Relaxed structures from a DFT study of a neutral Sn atom on Si's site in clean Si(001)-2×1, with its top layer of P

They can include metastable forms, forms that only their symmetry keeps from distorting, and reference structures, such as a clean host or a free molecule. Many lattices were held, and may come from another functional. Learned potentials proposed many of the starting structures, and made any amorphous part.

A slab (32 H, 16 P, 207 Si and 1 Sn atoms), relaxed in r2SCAN+rVV10 with the first 64 atoms held:
256
Lattice="15.3748 0 0 0 15.3748 0 0 0 32.5" pbc="T T F"
H 1.133 1.922 6
H 2.711 1.922 6
H 4.977 1.922 6
H 6.554 1.922 6
H 8.82 1.922 6
H 10.398 1.922 6
H 12.664 1.922 6
H 14.242 1.922 6
H 1.133 5.766 6
H 2.711 5.766 6
H 4.977 5.766 6
H 6.554 5.766 6
H 8.82 5.766 6
H 10.398 5.766 6
H 12.664 5.766 6
H 14.242 5.766 6
H 1.133 9.609 6
H 2.711 9.609 6
H 4.977 9.609 6
H 6.554 9.609 6
H 8.82 9.609 6
H 10.398 9.609 6
H 12.664 9.609 6
H 14.242 9.609 6
H 1.133 13.453 6
H 2.711 13.453 6
H 4.977 13.453 6
H 6.554 13.453 6
H 8.82 13.453 6
H 10.398 13.453 6
H 12.664 13.453 6
H 14.242 13.453 6
Si 0 1.922 6.968
Si 3.844 1.922 6.968
Si 7.687 1.922 6.968
Si 11.531 1.922 6.968
Si 0 5.766 6.968
Si 3.844 5.766 6.968
Si 7.687 5.766 6.968
Si 11.531 5.766 6.968
Si 0 9.609 6.968
Si 3.844 9.609 6.968
Si 7.687 9.609 6.968
Si 11.531 9.609 6.968
Si 0 13.453 6.968
Si 3.844 13.453 6.968
Si 7.687 13.453 6.968
Si 11.531 13.453 6.968
Si 0 0 8.327
Si 3.844 0 8.327
Si 7.687 0 8.327
Si 11.531 0 8.327
Si 0 3.844 8.327
Si 3.844 3.844 8.327
Si 7.687 3.844 8.327
Si 11.531 3.844 8.327
Si 0 7.687 8.327
Si 3.844 7.687 8.327
Si 7.687 7.687 8.327
Si 11.531 7.687 8.327
Si 0 11.531 8.327
Si 3.844 11.531 8.327
Si 7.687 11.531 8.327
Si 11.531 11.531 8.327
Si 1.922 0 9.68
Si 5.765 0 9.69
Si 9.61 0 9.68
Si 13.453 0 9.69
Si 1.922 3.844 9.681
Si 5.757 3.831 9.678
Si 9.618 3.831 9.668
Si 13.452 3.844 9.691
Si 1.922 7.688 9.682
Si 5.767 7.688 9.69
Si 9.608 7.687 9.68
Si 13.452 7.687 9.691
Si 1.922 11.531 9.681
Si 5.757 11.544 9.678
Si 9.618 11.544 9.668
Si 13.452 11.531 9.691
Si 1.921 1.922 11.035
Si 9.61 1.919 11.037
Si 5.747 5.746 11.03
Si 9.628 5.746 11.01
Si 1.921 5.765 11.036
Si 1.921 9.61 11.036
Si 5.747 9.629 11.03
Si 9.627 9.629 11.01
Si 1.921 13.453 11.035
Si 9.61 13.456 11.037
Si 5.765 1.919 11.055
Si 13.454 1.922 11.053
Si 13.451 5.766 11.055
Si 13.451 9.609 11.056
Si 5.765 13.456 11.055
Si 13.453 13.453 11.053
Si 7.698 5.63 12.313
Si 7.698 9.744 12.313
Si 0.011 1.922 12.404
Si 3.832 1.921 12.404
Si 7.698 1.901 12.407
Si 11.521 1.921 12.404
Si 0.01 5.766 12.405
Si 3.831 5.763 12.408
Si 11.519 5.764 12.409
Si 0.01 9.609 12.406
Si 3.83 9.612 12.408
Si 11.519 9.611 12.409
Si 0.01 13.453 12.404
Si 3.832 13.455 12.404
Si 7.698 13.474 12.407
Si 11.521 13.454 12.404
Si 0.015 0 13.764
Si 3.824 0 13.766
Si 7.703 0 13.771
Si 11.513 0 13.765
Si 0.015 3.844 13.765
Si 3.822 3.841 13.766
Si 7.703 3.806 13.767
Si 11.515 3.841 13.765
Si 0.014 7.688 13.766
Si 3.782 7.688 13.768
Sn 7.707 7.687 13.779
Si 11.546 7.688 13.772
Si 0.015 11.532 13.765
Si 3.822 11.534 13.766
Si 11.515 11.534 13.765
Si 7.703 11.569 13.767
Si 5.761 0 15.092
Si 13.451 0.001 15.089
Si 5.76 3.844 15.089
Si 13.452 3.844 15.09
Si 13.469 7.688 15.094
Si 5.76 11.531 15.089
Si 13.452 11.532 15.09
Si 1.919 0 15.162
Si 9.61 0 15.164
Si 1.918 3.843 15.162
Si 9.612 3.845 15.161
Si 1.898 7.688 15.167
Si 5.62 7.688 15.193
Si 1.918 11.532 15.163
Si 9.612 11.53 15.162
Si 9.749 7.688 15.276
Si 5.76 1.923 16.435
Si 13.45 1.922 16.434
Si 13.451 5.763 16.438
Si 13.451 9.612 16.438
Si 5.759 13.452 16.435
Si 13.45 13.454 16.434
Si 1.917 1.922 16.537
Si 9.608 1.923 16.538
Si 5.737 5.743 16.468
Si 1.915 5.762 16.541
Si 1.915 9.613 16.541
Si 5.736 9.632 16.468
Si 1.917 13.454 16.537
Si 9.608 13.452 16.538
Si 9.632 5.741 16.576
Si 9.631 9.634 16.576
Si 3.892 1.922 17.847
Si 7.629 1.923 17.843
Si 11.585 1.922 17.846
Si 15.315 1.922 17.845
Si 7.628 5.767 17.848
Si 15.315 5.763 17.849
Si 7.628 9.608 17.849
Si 15.315 9.613 17.849
Si 3.892 13.454 17.847
Si 7.628 13.452 17.843
Si 11.585 13.454 17.846
Si 15.315 13.454 17.845
Si 3.877 5.747 17.872
Si 11.601 5.747 17.872
Si 3.877 9.628 17.872
Si 11.601 9.628 17.872
Si 3.915 0.001 19.204
Si 7.603 0 19.202
Si 11.605 0 19.204
Si 15.289 0.001 19.205
Si 3.905 3.83 19.224
Si 7.603 3.843 19.205
Si 11.616 3.83 19.223
Si 15.288 3.84 19.208
Si 3.913 7.688 19.207
Si 7.603 7.687 19.208
Si 11.609 7.687 19.209
Si 15.29 7.688 19.205
Si 3.905 11.545 19.224
Si 7.603 11.532 19.205
Si 11.616 11.545 19.223
Si 15.288 11.535 19.208
Si 1.914 0.001 20.402
Si 9.604 0 20.399
Si 1.906 3.837 20.414
Si 9.605 3.842 20.402
Si 1.913 7.688 20.404
Si 9.605 7.687 20.4
Si 1.906 11.539 20.414
Si 9.604 11.533 20.401
Si 5.759 0 20.717
Si 13.446 0 20.723
Si 5.759 3.841 20.722
Si 13.454 3.836 20.734
Si 5.757 7.687 20.72
Si 13.448 7.688 20.724
Si 5.759 11.534 20.722
Si 13.453 11.539 20.734
Si 1.906 1.917 21.694
Si 9.601 1.921 21.686
Si 1.91 5.766 21.688
Si 9.602 5.765 21.684
Si 1.91 9.61 21.688
Si 9.603 9.61 21.684
Si 1.906 13.46 21.694
Si 9.601 13.454 21.685
Si 5.757 1.92 22.141
Si 5.756 5.765 22.139
Si 13.445 5.765 22.143
Si 5.756 9.61 22.139
Si 13.445 9.61 22.143
Si 5.757 13.455 22.14
Si 13.447 1.916 22.151
Si 13.447 13.459 22.15
Si 7.899 5.766 23.248
Si 7.9 9.609 23.248
Si 0.211 1.915 23.265
Si 3.613 1.921 23.253
Si 7.899 1.919 23.251
Si 11.3 1.921 23.254
Si 0.211 5.767 23.256
Si 3.613 5.765 23.251
Si 11.301 5.764 23.252
Si 0.212 9.609 23.256
Si 3.613 9.61 23.251
Si 11.301 9.611 23.252
Si 0.211 13.461 23.265
Si 3.613 13.455 23.252
Si 7.899 13.456 23.25
Si 11.3 13.454 23.253
P 0.768 0 24.542
P 3.065 0.001 24.53
P 8.449 0 24.525
P 10.746 0 24.528
P 0.764 3.844 24.529
P 3.061 3.844 24.525
P 8.449 3.843 24.522
P 10.746 3.843 24.525
P 0.765 7.688 24.528
P 3.062 7.688 24.524
P 8.45 7.688 24.521
P 10.747 7.688 24.524
P 0.765 11.532 24.528
P 3.062 11.532 24.524
P 8.449 11.532 24.521
P 10.746 11.532 24.525
